Relaxed structures: P21/c Pd7Se2(001) on Fm-3m Ac(110)

3 cells of Pd7Se2(001) on 4 of Ac(110), with [100] along [001]; the film is strained by +1.6% and −0.6% in the plane and −0.6% along its normal. The learned potential PET-MAD placed the film on the substrate, for up to three pairs of terminations. DFT then relaxed up to 6 Å on each side of the interface, with the rest of the substrate held and the rest of the film rigid, and the same atoms of each slab alone.

The interface (24 Ac, 63 Pd and 18 Se atoms), relaxed in r2SCAN+rVV10:
105
Lattice="0 5.6572 0 -16.0009 0 0 0 0 38.4" pbc="T T F"
Ac -14 2.843 7.043
Ac -10 2.843 7.043
Ac -5.999 2.843 7.043
Ac -1.999 2.843 7.043
Ac -12.01 0.012 8.879
Ac -8.01 0.012 8.879
Ac -4.009 0.012 8.879
Ac -0.009 0.012 8.879
Ac -14.005 2.836 10.818
Ac -10.005 2.836 10.818
Ac -6.005 2.836 10.818
Ac -2.004 2.836 10.818
Ac -7.88 0.038 12.739
Ac -15.837 0.028 12.811
Ac -3.894 0.04 12.85
Ac -11.9 0.076 12.856
Ac -1.759 2.896 14.604
Ac -9.793 2.974 14.569
Ac -5.843 2.863 14.722
Ac -13.706 2.775 15.11
Pd -2.971 2.38 17.009
Ac -7.979 0.356 17.126
Pd -10.983 2.563 17.104
Pd -8.207 3.187 17.09
Pd -0.325 2.803 17.169
Ac -4.015 5.177 17.45
Pd -5.604 2.51 17.492
Ac -15.851 5.623 17.571
Pd -13.727 3.069 17.905
Ac -11.742 5.348 18.044
Pd -1.934 4.102 19.116
Pd -6.565 4.425 19.181
Pd -1.887 1.386 19.319
Pd -9.445 3.808 19.418
Se -14.068 1.158 19.727
Pd -6.995 1.698 19.663
Se -9.518 1.154 19.764
Se -4.491 1.375 19.756
Pd -11.832 2.413 19.761
Pd -15.638 2.996 19.978
Pd -13.484 4.513 20.481
Pd -4.193 3.516 20.734
Pd -0.094 0.084 20.957
Pd -10.961 5.421 21.315
Pd -5.528 0.077 21.529
Se -7.622 4.245 21.529
Se -2.048 4.483 21.663
Pd -10.171 2.649 21.867
Pd -2.887 1.239 21.955
Pd -8.044 1.03 22.106
Pd -13.336 1.245 22.116
Se -12.371 3.591 22.447
Pd -0.616 2.763 22.576
Pd -6.011 2.854 22.669
Pd -14.535 4.576 23.28
Pd -3.779 4.475 23.448
Pd -9.12 4.5 23.495
Se -15.223 1.234 23.861
Se -9.889 1.234 23.861
Se -4.556 1.234 23.861
Pd -11.879 5.423 24.146
Pd -6.545 5.423 24.146
Pd -1.212 5.423 24.146
Pd -13.176 2.342 24.671
Pd -7.842 2.342 24.671
Pd -2.509 2.342 24.671
Pd -15.843 3.082 25.484
Pd -10.509 3.082 25.484
Pd -5.175 3.082 25.484
Pd -14.55 0.001 26.013
Pd -9.216 0.001 26.013
Pd -3.882 0.001 26.013
Se -12.565 4.192 26.294
Se -7.231 4.192 26.294
Se -1.897 4.192 26.294
Pd -11.639 0.996 26.862
Pd -6.306 0.996 26.862
Pd -0.972 0.996 26.862
Pd -13.947 2.419 27.459
Pd -8.613 2.419 27.459
Pd -3.28 2.419 27.459
Pd -10.775 4.172 27.954
Pd -5.441 4.172 27.954
Pd -0.107 4.172 27.954
Pd -13.462 5.132 28.453
Pd -8.129 5.132 28.453
Pd -2.795 5.132 28.453
Se -15.53 1.194 28.918
Se -10.196 1.194 28.918
Se -4.862 1.194 28.918
Pd -12.193 2.424 29.735
Pd -6.859 2.424 29.735
Pd -1.526 2.424 29.735
Pd -14.832 3.2 30.218
Pd -9.498 3.2 30.218
Pd -4.164 3.2 30.218
Pd -11.365 5.285 30.393
Pd -6.032 5.285 30.393
Pd -0.698 5.285 30.393
Pd -14.027 0.462 30.856
Pd -8.694 0.462 30.856
Pd -3.36 0.462 30.856
Se -13.001 3.98 31.574
Se -7.667 3.98 31.574
Se -2.333 3.98 31.574

The strained slab of P21/c Pd7Se2(001) alone (63 Pd and 18 Se atoms), relaxed in r2SCAN+rVV10:
81
Lattice="0 5.6572 0 -16.0009 0 0 0 0 26.88" pbc="T T F"
Se -15.679 1.365 6.745
Se -4.935 1.343 6.77
Pd -14.35 3.34 6.937
Pd -8.207 3.452 6.923
Pd -3.451 3.241 6.982
Se -10.025 1.785 7.15
Pd -5.791 4.813 7.645
Pd -0.586 4.878 7.694
Pd -11.167 5.158 7.729
Pd -13.984 0.293 8.101
Pd -3.258 0.261 8.125
Pd -8.465 0.263 8.219
Pd -1.192 2.189 8.435
Pd -12.068 2.332 8.398
Pd -6.369 2.196 8.513
Pd -9.479 3.105 9.237
Pd -14.668 3.17 9.505
Pd -3.965 3.201 9.518
Se -7.328 4.309 9.747
Se -12.627 4.502 9.653
Se -1.931 4.481 9.74
Pd -5.348 0.203 10.166
Pd -15.955 0.346 10.164
Pd -10.622 0.381 10.2
Pd -13.288 1.166 10.706
Pd -2.661 1.152 10.693
Pd -7.982 1.268 10.713
Pd -11.28 3.049 11.237
Pd -5.905 2.975 11.302
Pd -0.634 3.001 11.266
Pd -8.871 4.409 11.747
Pd -14.284 4.48 11.932
Pd -3.606 4.479 11.956
Se -15.134 1.261 12.397
Se -9.801 1.261 12.397
Se -4.467 1.261 12.397
Pd -11.79 5.45 12.682
Pd -6.457 5.45 12.682
Pd -1.123 5.45 12.682
Pd -13.087 2.369 13.207
Pd -7.754 2.369 13.207
Pd -2.42 2.369 13.207
Pd -15.754 3.109 14.021
Pd -10.421 3.109 14.021
Pd -5.087 3.109 14.021
Pd -14.461 0.028 14.549
Pd -9.127 0.028 14.549
Pd -3.794 0.028 14.549
Se -12.476 4.219 14.831
Se -7.142 4.219 14.831
Se -1.809 4.219 14.831
Pd -11.551 1.023 15.398
Pd -6.217 1.023 15.398
Pd -0.883 1.023 15.398
Pd -13.859 2.446 15.995
Pd -8.525 2.446 15.995
Pd -3.191 2.446 15.995
Pd -10.686 4.199 16.491
Pd -5.353 4.199 16.491
Pd -0.019 4.199 16.491
Pd -13.374 5.159 16.989
Pd -8.04 5.159 16.989
Pd -2.707 5.159 16.989
Se -15.441 1.221 17.455
Se -10.107 1.221 17.455
Se -4.774 1.221 17.455
Pd -12.104 2.451 18.271
Pd -6.771 2.451 18.271
Pd -1.437 2.451 18.271
Pd -14.743 3.227 18.754
Pd -9.409 3.227 18.754
Pd -4.076 3.227 18.754
Pd -11.277 5.312 18.929
Pd -5.943 5.312 18.929
Pd -0.61 5.312 18.929
Pd -13.939 0.489 19.393
Pd -8.605 0.489 19.393
Pd -3.271 0.489 19.393
Se -12.912 4.007 20.11
Se -7.578 4.007 20.11
Se -2.245 4.007 20.11
